Relaxed surfaces of LiNiSn (P21/m)

Miller indices refer to the conventional cell with roughly a = 9.4 Å, b = 4.4 Å, c = 9.7 Å, beta = 110.7°. A slab's termination, or an adsorbate's site, needn't be the most stable one. Unless it was free, the lattice is the bulk crystal's, which may come from another functional.

A (001) slab (8 Li, 8 Ni and 8 Sn atoms), relaxed in RPBE with the first 12 atoms held:
24
Lattice="4.4361 0 0 0 9.5623 0 0 0 22.3627" pbc="T T F"
Sn 1.109 0.062 9.576
Ni 3.327 5.176 9.578
Li 1.109 3.172 9.956
Li 3.327 8.004 10.31
Ni 3.327 1.288 10.369
Sn 1.109 6.051 10.598
Sn 3.327 3.511 11.765
Ni 1.109 8.274 11.993
Li 1.109 1.558 12.053
Li 3.327 6.39 12.407
Ni 1.109 4.387 12.785
Sn 3.327 9.5 12.787
Sn 3.327 6.652 7.412
Li 3.327 0.03 7.651
Li 1.109 4.774 7.657
Ni 1.109 1.893 7.858
Sn 3.327 2.989 8.072
Ni 1.109 7.377 8.393
Ni 3.327 2.185 13.97
Sn 1.109 6.573 14.291
Ni 3.327 7.67 14.505
Li 3.327 4.789 14.706
Li 1.109 9.532 14.712
Sn 1.109 2.91 14.951

A (001) slab (8 Li, 8 Ni and 8 Sn atoms), relaxed in RPBE with the first 13 atoms held:
24
Lattice="4.4361 0 0 0 9.5623 0 0 0 22.3627" pbc="T T F"
Sn 3.327 6.652 6.162
Li 3.327 0.03 6.401
Li 1.109 4.774 6.407
Ni 1.109 1.893 6.608
Sn 3.327 2.989 6.822
Ni 1.109 7.377 7.143
Sn 1.109 0.062 8.326
Ni 3.327 5.176 8.328
Li 1.109 3.172 8.706
Ni 3.327 1.288 9.119
Li 3.327 8.004 9.06
Sn 1.109 6.051 9.348
Sn 3.327 3.511 10.515
Li 1.109 1.65 10.974
Ni 1.109 8.13 11.031
Li 3.327 6.259 11.099
Sn 3.327 9.543 11.375
Ni 1.109 4.461 11.53
Ni 3.327 2.159 12.728
Ni 3.327 7.669 13.011
Sn 1.109 6.536 13.189
Li 1.109 9.544 13.435
Li 3.327 4.774 13.463
Sn 1.109 2.93 13.698

A (001) slab with H added as an adsorbate (1 H, 16 Li, 16 Ni and 16 Sn atoms), relaxed in RPBE with the first 26 atoms held:
49
Lattice="8.8721 0 0 0 9.5623 0 0 0 22.3627" pbc="T T F"
Sn 3.327 6.652 6.162
Sn 7.763 6.652 6.162
Li 3.327 0.03 6.401
Li 7.763 0.03 6.401
Li 1.109 4.774 6.407
Li 5.545 4.774 6.407
Ni 1.109 1.893 6.608
Ni 5.545 1.893 6.608
Sn 3.327 2.989 6.822
Sn 7.763 2.989 6.822
Ni 1.109 7.377 7.143
Ni 5.545 7.377 7.143
Sn 1.109 0.062 8.326
Sn 5.545 0.062 8.326
Ni 3.327 5.176 8.328
Ni 7.763 5.176 8.328
Li 1.109 3.172 8.706
Li 5.545 3.172 8.706
Ni 3.327 1.288 9.119
Ni 7.763 1.288 9.119
Li 3.327 8.004 9.06
Li 7.763 8.004 9.06
Sn 1.109 6.051 9.348
Sn 5.545 6.051 9.348
Sn 3.327 3.511 10.515
Sn 7.763 3.511 10.515
Li 1.108 1.605 10.904
Li 5.546 1.605 10.904
Ni 1.077 8.17 10.943
Ni 5.577 8.17 10.943
Li 7.763 6.234 11.064
Li 3.327 6.357 11.205
Sn 3.327 9.497 11.333
Sn 7.763 9.56 11.406
Ni 1.114 4.464 11.554
Ni 5.54 4.464 11.554
Ni 7.763 2.183 12.73
Ni 7.763 7.606 12.954
Sn 1.195 6.608 13.127
Sn 5.459 6.608 13.127
Li 3.327 4.672 13.395
Ni 3.327 8.071 13.394
Sn 1.245 2.782 13.548
Sn 5.41 2.782 13.548
Li 7.763 4.755 13.478
Ni 3.327 1.207 13.59
Li 0.963 9.457 13.588
Li 5.691 9.457 13.588
H 3.327 9.344 14.439

A (001) slab with H added as an adsorbate (1 H, 16 Li, 16 Ni and 16 Sn atoms), relaxed in RPBE with the first 26 atoms held:
49
Lattice="8.8721 0 0 0 9.5623 0 0 0 22.3627" pbc="T T F"
Sn 3.327 6.652 6.162
Sn 7.763 6.652 6.162
Li 3.327 0.03 6.401
Li 7.763 0.03 6.401
Li 1.109 4.774 6.407
Li 5.545 4.774 6.407
Ni 1.109 1.893 6.608
Ni 5.545 1.893 6.608
Sn 3.327 2.989 6.822
Sn 7.763 2.989 6.822
Ni 1.109 7.377 7.143
Ni 5.545 7.377 7.143
Sn 1.109 0.062 8.326
Sn 5.545 0.062 8.326
Ni 3.327 5.176 8.328
Ni 7.763 5.176 8.328
Li 1.109 3.172 8.706
Li 5.545 3.172 8.706
Ni 3.327 1.288 9.119
Ni 7.763 1.288 9.119
Li 3.327 8.004 9.06
Li 7.763 8.004 9.06
Sn 1.109 6.051 9.348
Sn 5.545 6.051 9.348
Sn 3.327 3.511 10.515
Sn 7.763 3.511 10.515
Li 1.118 1.635 11.013
Li 5.538 1.632 11.014
Ni 1.094 8.185 10.97
Ni 5.568 8.182 10.976
Li 3.328 6.295 11.12
Li 7.759 6.255 11.079
Sn 7.767 0.018 11.431
Sn 3.33 9.516 11.371
Ni 5.544 4.387 11.538
Ni 1.11 4.388 11.552
Ni 3.316 2.208 12.701
Ni 7.759 2.241 12.728
Ni 7.747 7.656 12.985
Sn 5.519 6.54 13.088
Sn 1.113 6.551 13.084
Ni 3.322 7.761 13.208
Li 3.314 4.792 13.483
Li 7.759 4.807 13.511
Sn 5.536 2.924 13.747
Li 1.507 9.526 13.695
Li 5.152 9.507 13.681
Sn 1.103 2.923 13.756
H 3.325 8.763 14.397

A (001) slab (16 Li, 16 Ni and 16 Sn atoms), relaxed in RPBE with the first 26 atoms held:
48
Lattice="8.8721 0 0 0 9.5623 0 0 0 22.3627" pbc="T T F"
Sn 3.327 6.652 6.162
Sn 7.763 6.652 6.162
Li 3.327 0.03 6.401
Li 7.763 0.03 6.401
Li 1.109 4.774 6.407
Li 5.545 4.774 6.407
Ni 1.109 1.893 6.608
Ni 5.545 1.893 6.608
Sn 3.327 2.989 6.822
Sn 7.763 2.989 6.822
Ni 1.109 7.377 7.143
Ni 5.545 7.377 7.143
Sn 1.109 0.062 8.326
Sn 5.545 0.062 8.326
Ni 3.327 5.176 8.328
Ni 7.763 5.176 8.328
Li 1.109 3.172 8.706
Li 5.545 3.172 8.706
Ni 3.327 1.288 9.119
Ni 7.763 1.288 9.119
Li 3.327 8.004 9.06
Li 7.763 8.004 9.06
Sn 1.109 6.051 9.348
Sn 5.545 6.051 9.348
Sn 3.327 3.511 10.515
Sn 7.763 3.511 10.515
Li 1.109 1.656 10.985
Li 5.545 1.656 10.985
Ni 1.108 8.134 11.033
Ni 5.546 8.134 11.033
Li 3.327 6.261 11.095
Li 7.763 6.263 11.094
Sn 3.327 9.548 11.378
Sn 7.763 9.55 11.377
Ni 1.109 4.436 11.54
Ni 5.545 4.436 11.54
Ni 3.327 2.179 12.722
Ni 7.763 2.18 12.723
Ni 3.327 7.666 13.004
Ni 7.763 7.668 13.003
Sn 1.109 6.53 13.18
Sn 5.545 6.53 13.18
Li 1.107 9.548 13.434
Li 5.547 9.548 13.434
Li 3.327 4.776 13.48
Li 7.763 4.776 13.481
Sn 1.109 2.934 13.727
Sn 5.545 2.934 13.727
